Relaxed structures from a DFT study of these cases, among others:
- the etch reaction ZrF4(s) + 4 HCl(g) → ZrCl4(g) + 4 HF(g) of bulk ZrF4 (C2/c)
- the reaction ZrCl3* + F* + SiCl4(g) → ZrCl4* + SiFCl3(g) at the added Zr atom (originally bonded to 6 F) on β-ZrF4(100) with one added ZrF4 unit
- the reaction Zr* + 4 F* + 4 SiCl4(g) → ZrCl4(g) + 4 SiFCl3(g) at the added Zr atom (originally bonded to 6 F) on β-ZrF4(100) with one added ZrF4 unit
- the added Zr atom (originally bonded to 6 F) carrying 3 Cl (the surface has 3 F fewer) on β-ZrF4(100) with one added ZrF4 unit
- the added Zr atom (originally bonded to 6 F) carrying 4 Cl (the surface has 4 F fewer) on β-ZrF4(100) with one added ZrF4 unit
- the reaction Zr* + 4 F* + 4 HCl(g) → ZrCl4(g) + 4 HF(g) at the added Zr atom (originally bonded to 6 F) on β-ZrF4(100) with one added ZrF4 unit
- the reaction ZrCl3* + F* + HCl(g) → ZrCl4* + HF(g) at the added Zr atom (originally bonded to 6 F) on β-ZrF4(100) with one added ZrF4 unit
- the reaction ZrCl4* → ZrCl4(g) at the added Zr atom (originally bonded to 6 F) on β-ZrF4(100) with one added ZrF4 unit

They can include metastable forms and reference structures, such as a clean host or a free molecule. Learned potentials proposed many of the starting structures, and made any amorphous part.

A slab (Cl4F128Zr33), relaxed in r2SCAN+rVV10 with the first 54 atoms held:
165
Lattice="12.5928 0 0 3.1541 12.1914 0 0 0 35" pbc="T T F"
F 8.293 0.229 6.013
F 3.203 1.425 6
F 3.574 6.325 6.014
F 11.076 7.521 6
F 10.513 4.226 6.604
F 6.764 6.041 6.618
F 5.794 10.322 6.604
F 14.638 12.137 6.617
F 1.495 4.386 6.896
F 9.369 10.482 6.896
F 5.878 0.895 7.079
F 13.751 6.991 7.079
F 4.005 3.724 7.285
F 11.879 9.819 7.285
Zr 4.113 1.719 7.613
Zr 2.83 5.574 7.57
Zr 11.987 7.815 7.613
Zr 10.704 11.67 7.57
F 10.845 2.102 8.087
F 6.126 8.197 8.088
F 8.74 5.354 8.188
F 4.021 11.45 8.188
F 11.486 5.972 8.32
F 6.767 12.068 8.32
F 4.787 5.819 8.4
F 12.66 11.915 8.4
Zr 11.532 0.152 8.48
Zr 10.416 4.125 8.471
Zr 6.812 6.248 8.48
Zr 5.697 10.221 8.471
F 7.436 0.999 9.049
F 2.662 2.151 9
F 2.717 7.094 9.049
F 10.536 8.247 9.001
F 0.376 1.393 9.327
F 5.309 2.244 9.284
F 8.855 3.015 9.265
F 12.305 3.808 9.312
F 6.688 4.335 9.289
F 8.249 7.488 9.327
F 13.182 8.34 9.285
F 4.135 9.111 9.265
F 7.586 9.904 9.312
F 14.561 10.431 9.289
F 2.225 4.56 9.396
F 10.1 10.656 9.396
F 10.72 0.757 10.428
Zr 7.088 2.545 10.386
Zr 1.327 2.974 10.4
F 10.132 5.055 10.414
F 6.001 6.853 10.428
Zr 2.369 8.641 10.386
Zr 9.201 9.069 10.4
F 5.413 11.15 10.414
F 1.84 1.188 11.449
F 14.063 7.054 11.434
F 6.205 0.965 11.453
F 8.644 1.636 11.481
F 3.097 3.343 11.475
F 8.035 4.043 11.459
F 13.381 4.643 11.532
F 9.709 7.298 11.458
F 3.917 7.735 11.507
F 10.98 9.448 11.475
F 3.312 10.141 11.478
F 8.686 10.741 11.547
F 12.294 2.449 11.574
F 5.623 3.49 11.55
F 7.559 8.558 11.559
F 13.494 9.568 11.551
Zr 9.381 5.388 12.34
F 7.494 6.184 12.332
Zr 4.669 11.489 12.347
F 12.218 0.09 12.369
Zr 10.607 1.464 12.37
F 10.307 3.487 12.373
Zr 5.892 7.559 12.365
F 5.575 9.583 12.385
F 5.087 5.7 12.78
F 11.386 5.697 12.773
F 6.672 11.782 12.783
F 12.976 11.777 12.759
F 2.683 5.176 13.112
Zr 13.397 5.98 13.148
F 10.58 11.305 13.126
F 4.594 1.789 13.161
Zr 4.298 3.812 13.16
F 12.48 7.889 13.197
Zr 12.164 9.916 13.16
Zr 8.687 12.094 13.175
F 2.213 7.371 13.913
F 1.501 0.644 13.973
F 6.881 1.279 13.998
F 9.283 1.789 13.958
F 2.624 2.833 13.993
F 13.06 4.034 14.023
F 8.638 4.323 13.998
F 9.362 6.728 13.982
F 4.619 7.925 14.025
F 10.484 8.956 13.966
F 14.108 9.758 14.035
F 8.366 10.178 14.03
F 11.8 1.841 14.1
F 6.219 3.659 14.068
F 7.114 7.921 14.056
F 3.946 10.418 14.067
F 4.874 0.216 15.14
Zr 0.979 2.317 15.136
Zr 7.833 2.75 15.14
F 4.117 4.548 15.083
F 12.812 6.25 15.098
Zr 8.86 8.413 15.121
Zr 3.066 8.813 15.085
F 12.024 10.651 15.117
F 9.626 3.112 16.103
F 10.589 7.604 16.107
F 8.193 0.914 16.176
F 2.674 1.469 16.198
F 1.885 3.871 16.248
F 3.504 7.023 16.168
F 13.932 8.296 16.184
F 7.309 9.263 16.228
F 0.3 0.667 16.264
F 6.086 2.3 16.284
F 9.721 9.964 16.289
F 7.505 4.342 16.421
F 8.217 6.92 16.407
F 4.72 9.232 16.358
F 15.157 10.378 16.413
F 12.165 3.037 16.491
Zr 3.364 5.132 17.033
F 5.415 5.481 17.024
Zr 12.382 7.198 17.043
Zr 4.536 1.191 17.07
F 11.409 5.386 17.132
Zr 11.195 11.216 17.062
F 13.237 11.834 17.201
F 6.756 11.494 17.262
F 4.052 3.203 17.437
F 14.098 6.03 17.392
F 11.985 9.297 17.38
F 9.359 12.164 17.429
F 6.146 7.623 17.837
Zr 6.061 9.679 17.852
Zr 15.142 11.826 17.869
Zr 10.684 3.522 17.956
Zr 7.253 5.779 17.966
F 9.174 5.006 18.231
F 4.467 11.093 18.154
F 11.709 1.517 18.459
F 9.276 2.408 18.604
F 7.888 9.565 18.763
F 4.329 1.122 18.935
F 3.562 5.425 18.879
F 12.327 7.184 18.91
F 11.32 11.327 18.924
F 6.591 4.563 19.231
F 14.705 10.9 19.443
F 11.655 4.014 19.492
F 7.925 7.024 19.458
Cl 5.39 9.16 20.161
Cl 10.404 8.525 20.741
Zr 8.098 8.76 20.801
Cl 7.98 10.947 21.617
Cl 7.384 7.458 22.591

A slab (Cl4F128Zr33), relaxed in r2SCAN+rVV10 with the first 54 atoms held:
165
Lattice="12.5928 0 0 3.1541 12.1914 0 0 0 35" pbc="T T F"
F 8.293 0.229 6.013
F 3.203 1.425 6
F 3.574 6.325 6.014
F 11.076 7.521 6
F 10.513 4.226 6.604
F 6.764 6.041 6.618
F 5.794 10.322 6.604
F 14.638 12.137 6.617
F 1.495 4.386 6.896
F 9.369 10.482 6.896
F 5.878 0.895 7.079
F 13.751 6.991 7.079
F 4.005 3.724 7.285
F 11.879 9.819 7.285
Zr 4.113 1.719 7.613
Zr 2.83 5.574 7.57
Zr 11.987 7.815 7.613
Zr 10.704 11.67 7.57
F 10.845 2.102 8.087
F 6.126 8.197 8.088
F 8.74 5.354 8.188
F 4.021 11.45 8.188
F 11.486 5.972 8.32
F 6.767 12.068 8.32
F 4.787 5.819 8.4
F 12.66 11.915 8.4
Zr 11.532 0.152 8.48
Zr 10.416 4.125 8.471
Zr 6.812 6.248 8.48
Zr 5.697 10.221 8.471
F 7.436 0.999 9.049
F 2.662 2.151 9
F 2.717 7.094 9.049
F 10.536 8.247 9.001
F 0.376 1.393 9.327
F 5.309 2.244 9.284
F 8.855 3.015 9.265
F 12.305 3.808 9.312
F 6.688 4.335 9.289
F 8.249 7.488 9.327
F 13.182 8.34 9.285
F 4.135 9.111 9.265
F 7.586 9.904 9.312
F 14.561 10.431 9.289
F 2.225 4.56 9.396
F 10.1 10.656 9.396
F 10.72 0.757 10.428
Zr 7.088 2.545 10.386
Zr 1.327 2.974 10.4
F 10.132 5.055 10.414
F 6.001 6.853 10.428
Zr 2.369 8.641 10.386
Zr 9.201 9.069 10.4
F 5.413 11.15 10.414
F 6.192 0.965 11.448
F 14.062 7.049 11.429
F 1.845 1.19 11.451
F 8.638 1.634 11.479
F 3.102 3.356 11.466
F 5.619 3.485 11.546
F 8.033 4.047 11.458
F 13.389 4.637 11.544
F 9.709 7.297 11.455
F 3.918 7.735 11.507
F 10.977 9.446 11.478
F 3.313 10.14 11.479
F 8.681 10.74 11.544
F 12.298 2.446 11.578
F 7.561 8.555 11.561
F 13.497 9.567 11.553
Zr 9.383 5.39 12.337
F 7.492 6.186 12.343
Zr 4.669 11.487 12.347
F 12.218 0.086 12.366
Zr 10.607 1.464 12.368
F 10.308 3.485 12.362
Zr 5.892 7.558 12.369
F 5.577 9.582 12.382
F 12.973 11.777 12.747
F 5.082 5.7 12.781
F 11.385 5.697 12.774
F 6.672 11.78 12.785
F 2.683 5.19 13.138
F 10.576 11.3 13.121
F 4.585 1.789 13.181
Zr 4.294 3.811 13.157
Zr 13.396 5.986 13.155
F 12.474 7.889 13.186
Zr 12.168 9.918 13.162
Zr 8.687 12.091 13.168
F 2.583 2.846 13.942
F 2.207 7.402 13.89
F 1.497 0.635 13.975
F 6.884 1.283 13.972
F 9.288 1.789 13.951
F 6.227 3.665 14.037
F 13.032 4.046 14.039
F 8.651 4.329 13.99
F 9.366 6.739 13.978
F 4.623 7.924 14.031
F 10.498 8.956 13.986
F 14.103 9.766 14.049
F 8.367 10.166 14.029
F 11.801 1.825 14.104
F 7.112 7.933 14.066
F 3.956 10.409 14.071
F 4.898 0.197 15.134
Zr 0.978 2.319 15.125
Zr 7.826 2.756 15.12
F 4.122 4.492 15.098
F 12.832 6.273 15.108
Zr 8.864 8.413 15.125
Zr 3.067 8.81 15.093
F 12.025 10.677 15.107
F 2.712 1.525 16.13
F 9.605 3.115 16.096
F 3.461 6.984 16.123
F 10.578 7.591 16.128
F 8.175 0.924 16.162
F 13.945 8.304 16.217
F 0.368 0.665 16.306
F 6.074 2.302 16.255
F 1.863 3.891 16.251
F 7.334 9.261 16.285
F 9.732 9.97 16.282
F 7.456 4.361 16.363
F 8.186 6.905 16.381
F 4.716 9.175 16.41
F 15.186 10.399 16.394
F 12.15 3.008 16.481
Zr 4.534 1.191 17.044
Zr 3.356 5.128 17.042
F 5.394 5.573 17.009
Zr 11.202 11.232 17.05
F 11.441 5.369 17.136
Zr 12.374 7.201 17.07
F 6.646 11.532 17.174
F 13.258 11.873 17.152
F 4.062 3.212 17.447
F 11.993 9.319 17.361
F 9.347 12.16 17.425
F 14.088 6.049 17.459
Zr 10.691 3.49 17.947
Zr 7.253 5.76 17.947
Zr 6.084 9.705 17.881
Zr 15.14 11.815 17.877
F 6.217 7.648 17.978
F 9.158 4.925 18.135
F 4.432 11.004 18.265
F 11.755 1.503 18.488
F 9.311 2.336 18.586
F 7.892 9.863 18.825
F 4.298 1.107 18.902
F 3.572 5.424 18.886
F 12.169 7.235 18.929
F 11.36 11.371 18.906
F 6.567 4.444 19.096
F 14.584 10.844 19.384
F 11.611 4.019 19.502
F 5.747 9.323 19.824
Cl 8.277 7.019 19.872
Zr 7.695 9.425 20.996
Cl 9.977 9.573 21.407
Cl 7.05 11.614 21.477
Cl 6.784 8.251 22.783

A slab (Cl4F128Zr33), relaxed in r2SCAN+rVV10 with the first 54 atoms held:
165
Lattice="12.5928 0 0 3.1541 12.1914 0 0 0 35" pbc="T T F"
F 8.293 0.229 6.013
F 3.203 1.425 6
F 3.574 6.325 6.014
F 11.076 7.521 6
F 10.513 4.226 6.604
F 6.764 6.041 6.618
F 5.794 10.322 6.604
F 14.638 12.137 6.617
F 1.495 4.386 6.896
F 9.369 10.482 6.896
F 5.878 0.895 7.079
F 13.751 6.991 7.079
F 4.005 3.724 7.285
F 11.879 9.819 7.285
Zr 4.113 1.719 7.613
Zr 2.83 5.574 7.57
Zr 11.987 7.815 7.613
Zr 10.704 11.67 7.57
F 10.845 2.102 8.087
F 6.126 8.197 8.088
F 8.74 5.354 8.188
F 4.021 11.45 8.188
F 11.486 5.972 8.32
F 6.767 12.068 8.32
F 4.787 5.819 8.4
F 12.66 11.915 8.4
Zr 11.532 0.152 8.48
Zr 10.416 4.125 8.471
Zr 6.812 6.248 8.48
Zr 5.697 10.221 8.471
F 7.436 0.999 9.049
F 2.662 2.151 9
F 2.717 7.094 9.049
F 10.536 8.247 9.001
F 0.376 1.393 9.327
F 5.309 2.244 9.284
F 8.855 3.015 9.265
F 12.305 3.808 9.312
F 6.688 4.335 9.289
F 8.249 7.488 9.327
F 13.182 8.34 9.285
F 4.135 9.111 9.265
F 7.586 9.904 9.312
F 14.561 10.431 9.289
F 2.225 4.56 9.396
F 10.1 10.656 9.396
F 10.72 0.757 10.428
Zr 7.088 2.545 10.386
Zr 1.327 2.974 10.4
F 10.132 5.055 10.414
F 6.001 6.853 10.428
Zr 2.369 8.641 10.386
Zr 9.201 9.069 10.4
F 5.413 11.15 10.414
F 14.066 7.058 11.436
F 11.006 9.431 11.432
F 6.194 0.978 11.46
F 1.844 1.192 11.457
F 8.64 1.627 11.481
F 3.097 3.361 11.486
F 5.611 3.497 11.539
F 8.035 4.034 11.462
F 9.712 7.302 11.454
F 3.927 7.741 11.513
F 3.318 10.139 11.479
F 8.67 10.737 11.539
F 12.295 2.451 11.567
F 13.41 4.634 11.564
F 7.553 8.556 11.556
F 13.511 9.582 11.561
Zr 9.386 5.392 12.328
F 7.492 6.174 12.315
F 12.229 0.095 12.357
Zr 10.611 1.468 12.359
F 10.307 3.485 12.353
Zr 5.894 7.558 12.377
F 5.583 9.59 12.411
Zr 4.67 11.482 12.352
F 5.084 5.701 12.81
F 11.389 5.687 12.775
F 6.675 11.798 12.779
F 13 11.784 12.759
F 10.593 11.328 12.998
Zr 12.161 9.926 13.124
F 4.617 1.79 13.191
Zr 4.295 3.807 13.163
F 2.681 5.184 13.206
Zr 13.391 5.998 13.189
F 12.452 7.895 13.177
Zr 8.691 12.085 13.173
F 2.215 7.448 13.858
F 10.473 9.026 13.92
F 1.497 0.613 13.99
F 9.288 1.802 13.953
F 2.607 2.801 13.971
F 6.259 3.63 14.009
F 13.048 4.033 14.048
F 8.665 4.334 13.986
F 9.366 6.736 13.958
F 7.145 7.898 14.043
F 8.378 10.194 14.037
F 6.902 1.218 14.055
F 11.796 1.843 14.085
F 4.642 7.943 14.057
F 14.014 9.768 14.132
F 3.903 10.399 14.081
Zr 0.972 2.306 15.125
Zr 7.843 2.765 15.111
F 4.161 4.436 15.117
F 12.837 6.275 15.12
Zr 8.894 8.397 15.124
Zr 3.059 8.799 15.131
F 11.929 10.858 15.059
F 4.877 0.217 15.156
F 10.696 7.631 15.923
F 9.602 3.169 16.116
F 3.475 6.93 16.075
F 0.234 0.69 16.239
F 8.277 0.974 16.214
F 2.669 1.42 16.225
F 1.896 3.807 16.247
F 13.986 8.235 16.234
F 7.302 9.206 16.171
F 6.11 2.319 16.281
F 7.451 4.419 16.302
F 9.741 9.995 16.276
F 15.117 10.405 16.431
F 12.145 3.078 16.481
F 8.302 6.923 16.473
F 4.673 9.13 16.519
Zr 3.325 5.114 17.036
F 5.382 5.559 17.033
Zr 11.219 11.252 16.967
Zr 4.553 1.206 17.06
F 12.097 9.429 17.145
Zr 12.354 7.267 17.19
F 6.899 11.47 17.323
F 6.303 0.024 17.406
F 11.461 5.445 17.351
F 14.054 5.942 17.371
F 13.183 11.834 17.439
F 4.053 3.193 17.454
Zr 7.243 5.711 17.926
Zr 6.162 9.663 17.909
Zr 15.206 11.819 17.902
Zr 10.705 3.482 17.973
F 6.29 7.583 18.042
F 4.534 11.187 18.068
F 9.144 4.897 18.158
F 10.508 7.823 18.412
F 11.799 1.529 18.473
F 9.335 2.296 18.587
F 8.131 9.422 18.602
F 4.459 1.132 18.936
F 3.531 5.392 18.883
F 13.033 7.685 18.894
F 6.58 4.342 19.03
Cl 11.025 10.838 19.45
F 14.832 10.936 19.515
F 11.541 3.988 19.585
F 5.651 9.528 19.71
Zr 9.607 8.716 20.066
Cl 8.072 6.727 20.194
Cl 11.16 7.826 21.537
Cl 8.428 10.036 21.6

A slab (Cl4F128Zr33), relaxed in r2SCAN+rVV10 with the first 54 atoms held:
165
Lattice="12.5928 0 0 3.1541 12.1914 0 0 0 35" pbc="T T F"
F 8.293 0.229 6.013
F 3.203 1.425 6
F 3.574 6.325 6.014
F 11.076 7.521 6
F 10.513 4.226 6.604
F 6.764 6.041 6.618
F 5.794 10.322 6.604
F 14.638 12.137 6.617
F 1.495 4.386 6.896
F 9.369 10.482 6.896
F 5.878 0.895 7.079
F 13.751 6.991 7.079
F 4.005 3.724 7.285
F 11.879 9.819 7.285
Zr 4.113 1.719 7.613
Zr 2.83 5.574 7.57
Zr 11.987 7.815 7.613
Zr 10.704 11.67 7.57
F 10.845 2.102 8.087
F 6.126 8.197 8.088
F 8.74 5.354 8.188
F 4.021 11.45 8.188
F 11.486 5.972 8.32
F 6.767 12.068 8.32
F 4.787 5.819 8.4
F 12.66 11.915 8.4
Zr 11.532 0.152 8.48
Zr 10.416 4.125 8.471
Zr 6.812 6.248 8.48
Zr 5.697 10.221 8.471
F 7.436 0.999 9.049
F 2.662 2.151 9
F 2.717 7.094 9.049
F 10.536 8.247 9.001
F 0.376 1.393 9.327
F 5.309 2.244 9.284
F 8.855 3.015 9.265
F 12.305 3.808 9.312
F 6.688 4.335 9.289
F 8.249 7.488 9.327
F 13.182 8.34 9.285
F 4.135 9.111 9.265
F 7.586 9.904 9.312
F 14.561 10.431 9.289
F 2.225 4.56 9.396
F 10.1 10.656 9.396
F 10.72 0.757 10.428
Zr 7.088 2.545 10.386
Zr 1.327 2.974 10.4
F 10.132 5.055 10.414
F 6.001 6.853 10.428
Zr 2.369 8.641 10.386
Zr 9.201 9.069 10.4
F 5.413 11.15 10.414
F 6.213 0.961 11.442
F 14.074 7.055 11.44
F 9.706 7.293 11.434
F 1.833 1.189 11.452
F 8.642 1.633 11.485
F 3.086 3.351 11.5
F 5.618 3.493 11.545
F 8.03 4.04 11.468
F 13.398 4.647 11.538
F 3.917 7.739 11.507
F 7.551 8.56 11.55
F 10.986 9.437 11.476
F 3.31 10.144 11.478
F 8.682 10.74 11.538
F 12.285 2.459 11.563
F 13.5 9.571 11.564
Zr 9.379 5.387 12.338
F 7.486 6.183 12.34
F 12.218 0.095 12.37
Zr 10.604 1.468 12.369
F 10.294 3.487 12.376
Zr 5.886 7.561 12.365
F 5.567 9.588 12.397
Zr 4.666 11.488 12.353
F 5.081 5.702 12.782
F 11.393 5.682 12.763
F 6.672 11.79 12.769
F 12.985 11.779 12.777
F 4.619 1.792 13.138
F 10.587 11.301 13.091
Zr 4.309 3.811 13.179
F 2.686 5.17 13.172
Zr 13.399 5.981 13.157
F 12.475 7.884 13.187
Zr 12.168 9.916 13.162
Zr 8.694 12.092 13.156
F 9.386 6.769 13.909
F 2.208 7.384 13.924
F 1.499 0.641 13.977
F 6.904 1.247 14.015
F 9.285 1.797 13.972
F 2.665 2.813 14.036
F 6.253 3.643 14.045
F 13.078 4.025 14.016
F 8.648 4.343 14.034
F 4.614 7.928 14.039
F 7.101 7.963 14.029
F 10.513 8.987 13.992
F 8.361 10.175 14.021
F 11.793 1.872 14.075
F 14.063 9.75 14.097
F 3.918 10.409 14.084
F 4.856 0.231 15.093
Zr 0.968 2.316 15.136
F 4.2 4.544 15.118
F 12.782 6.235 15.1
Zr 8.848 8.4 15.106
Zr 3.071 8.8 15.127
F 11.993 10.754 15.144
Zr 7.834 2.744 15.156
F 9.615 3.124 16.13
F 8.11 6.754 16.137
F 10.559 7.57 16.065
F 12.726 0.681 16.189
F 8.241 0.898 16.228
F 2.578 1.456 16.243
F 6.069 2.253 16.235
F 1.917 3.876 16.225
F 3.526 6.99 16.174
F 13.956 8.241 16.211
F 9.714 10.014 16.21
F 7.395 9.147 16.342
F 4.705 9.201 16.437
F 15.095 10.38 16.449
F 12.182 3.076 16.5
F 7.423 4.28 16.506
Zr 4.491 1.156 17.019
Zr 11.156 11.172 17.04
F 6.757 11.466 17.03
Zr 3.379 5.117 17.062
Zr 12.362 7.168 17.06
F 11.378 5.381 17.233
F 5.436 5.567 17.222
F 11.999 9.28 17.25
F 6.229 0.02 17.42
F 4.082 3.171 17.41
F 14.088 5.995 17.375
F 13.096 11.713 17.604
Zr 7.395 5.862 17.931
Zr 6.061 9.744 17.943
Zr 15.166 11.818 17.899
Zr 10.713 3.436 17.992
F 4.528 11.335 18.023
F 6.404 7.692 18.13
F 9.123 4.767 18.268
F 11.817 1.522 18.481
F 9.371 2.201 18.588
Cl 9.27 7.535 18.833
F 4.208 1.013 18.871
F 3.447 5.256 18.928
F 12.465 7.305 18.92
F 10.606 10.586 18.873
F 7.769 10.099 18.972
F 5.121 9.415 19.537
F 14.912 10.904 19.514
F 11.597 3.988 19.558
F 6.801 5.23 19.588
Zr 9.288 9.665 20.507
Cl 9.129 11.848 21.312
Cl 11.255 8.89 21.472
Cl 7.656 8.607 21.784

A slab (Cl4F128Zr33), relaxed in r2SCAN+rVV10 with the first 54 atoms held:
165
Lattice="12.5928 0 0 3.1541 12.1914 0 0 0 35" pbc="T T F"
F 8.293 0.229 6.013
F 3.203 1.425 6
F 3.574 6.325 6.014
F 11.076 7.521 6
F 10.513 4.226 6.604
F 6.764 6.041 6.618
F 5.794 10.322 6.604
F 14.638 12.137 6.617
F 1.495 4.386 6.896
F 9.369 10.482 6.896
F 5.878 0.895 7.079
F 13.751 6.991 7.079
F 4.005 3.724 7.285
F 11.879 9.819 7.285
Zr 4.113 1.719 7.613
Zr 2.83 5.574 7.57
Zr 11.987 7.815 7.613
Zr 10.704 11.67 7.57
F 10.845 2.102 8.087
F 6.126 8.197 8.088
F 8.74 5.354 8.188
F 4.021 11.45 8.188
F 11.486 5.972 8.32
F 6.767 12.068 8.32
F 4.787 5.819 8.4
F 12.66 11.915 8.4
Zr 11.532 0.152 8.48
Zr 10.416 4.125 8.471
Zr 6.812 6.248 8.48
Zr 5.697 10.221 8.471
F 7.436 0.999 9.049
F 2.662 2.151 9
F 2.717 7.094 9.049
F 10.536 8.247 9.001
F 0.376 1.393 9.327
F 5.309 2.244 9.284
F 8.855 3.015 9.265
F 12.305 3.808 9.312
F 6.688 4.335 9.289
F 8.249 7.488 9.327
F 13.182 8.34 9.285
F 4.135 9.111 9.265
F 7.586 9.904 9.312
F 14.561 10.431 9.289
F 2.225 4.56 9.396
F 10.1 10.656 9.396
F 10.72 0.757 10.428
Zr 7.088 2.545 10.386
Zr 1.327 2.974 10.4
F 10.132 5.055 10.414
F 6.001 6.853 10.428
Zr 2.369 8.641 10.386
Zr 9.201 9.069 10.4
F 5.413 11.15 10.414
F 6.214 0.947 11.433
F 1.826 1.187 11.447
F 9.71 7.292 11.444
F 8.642 1.643 11.489
F 3.083 3.327 11.5
F 8.028 4.055 11.462
F 13.377 4.653 11.53
F 14.075 7.055 11.458
F 3.914 7.738 11.486
F 10.972 9.446 11.496
F 3.305 10.155 11.459
F 12.283 2.461 11.562
F 5.624 3.479 11.552
F 7.559 8.56 11.562
F 13.493 9.562 11.56
F 8.687 10.733 11.552
Zr 9.379 5.392 12.344
Zr 4.662 11.485 12.346
F 12.214 0.102 12.381
Zr 10.607 1.467 12.372
F 10.295 3.49 12.379
F 7.49 6.196 12.359
Zr 5.885 7.56 12.363
F 5.561 9.579 12.387
F 5.092 5.688 12.735
F 11.388 5.683 12.786
F 6.67 11.773 12.771
F 12.969 11.775 12.768
F 4.598 1.788 13.125
F 2.691 5.167 13.088
Zr 4.307 3.823 13.174
Zr 13.403 5.976 13.151
F 12.487 7.876 13.202
Zr 12.172 9.905 13.177
F 10.571 11.284 13.17
Zr 8.684 12.093 13.156
F 6.898 1.294 13.946
F 9.361 6.756 13.949
F 1.526 0.669 13.966
F 9.303 1.798 13.976
F 13.119 4.045 14.032
F 8.624 4.326 14.017
F 2.175 7.29 14.029
F 4.552 7.872 13.972
F 10.505 8.943 14.012
F 14.126 9.724 14.048
F 3.902 10.438 14.028
F 11.822 1.893 14.073
F 2.702 2.841 14.094
F 6.206 3.654 14.076
F 7.068 7.972 14.075
F 8.346 10.168 14.055
F 4.869 0.224 15.093
Zr 1 2.308 15.141
Zr 7.81 2.733 15.131
F 4.158 4.668 15.088
F 12.672 6.233 15.128
Zr 8.827 8.418 15.134
Zr 3.099 8.813 15.128
F 12.073 10.631 15.132
F 8.225 0.895 16.147
F 9.621 3.132 16.121
F 4.888 9.281 16.077
F 12.762 0.667 16.177
F 6.092 2.197 16.246
F 8.12 6.773 16.214
F 10.512 7.546 16.152
F 13.852 8.277 16.16
F 2.583 1.464 16.283
F 1.892 3.942 16.263
F 3.473 7.074 16.277
F 9.785 9.968 16.261
F 7.371 4.294 16.431
F 12.18 3.068 16.466
F 7.459 9.145 16.482
F 2.667 10.266 16.563
Zr 12.332 7.158 16.989
Zr 4.508 1.104 17.06
Zr 3.393 5.141 17.074
Zr 11.244 11.212 17.054
F 6.766 11.443 17.131
F 13.317 11.783 17.148
F 11.339 5.323 17.203
F 5.409 5.663 17.218
F 4.114 3.195 17.319
F 11.975 9.224 17.409
F 9.392 12.132 17.433
F 14.009 6.09 17.503
Zr 10.707 3.336 17.924
Zr 5.946 9.621 17.946
Zr 15.208 11.839 17.911
Zr 7.412 5.77 17.962
F 9.026 4.461 18.242
F 4.537 11.346 18.185
F 6.633 7.65 18.332
F 11.983 1.603 18.491
F 9.511 1.951 18.455
F 4.316 8.838 18.587
F 4.329 1.121 18.923
F 3.387 5.172 18.943
F 9.023 6.784 18.851
F 11.784 7.171 18.928
F 11.434 11.345 18.907
F 6.667 4.939 19.468
F 6.805 10.147 19.533
F 14.66 11.085 19.534
Cl 11.423 4.302 20.046
Zr 10.366 6.966 20.58
Cl 9.784 9.215 20.605
Cl 8.726 5.902 21.845
Cl 12.157 7.006 22.076
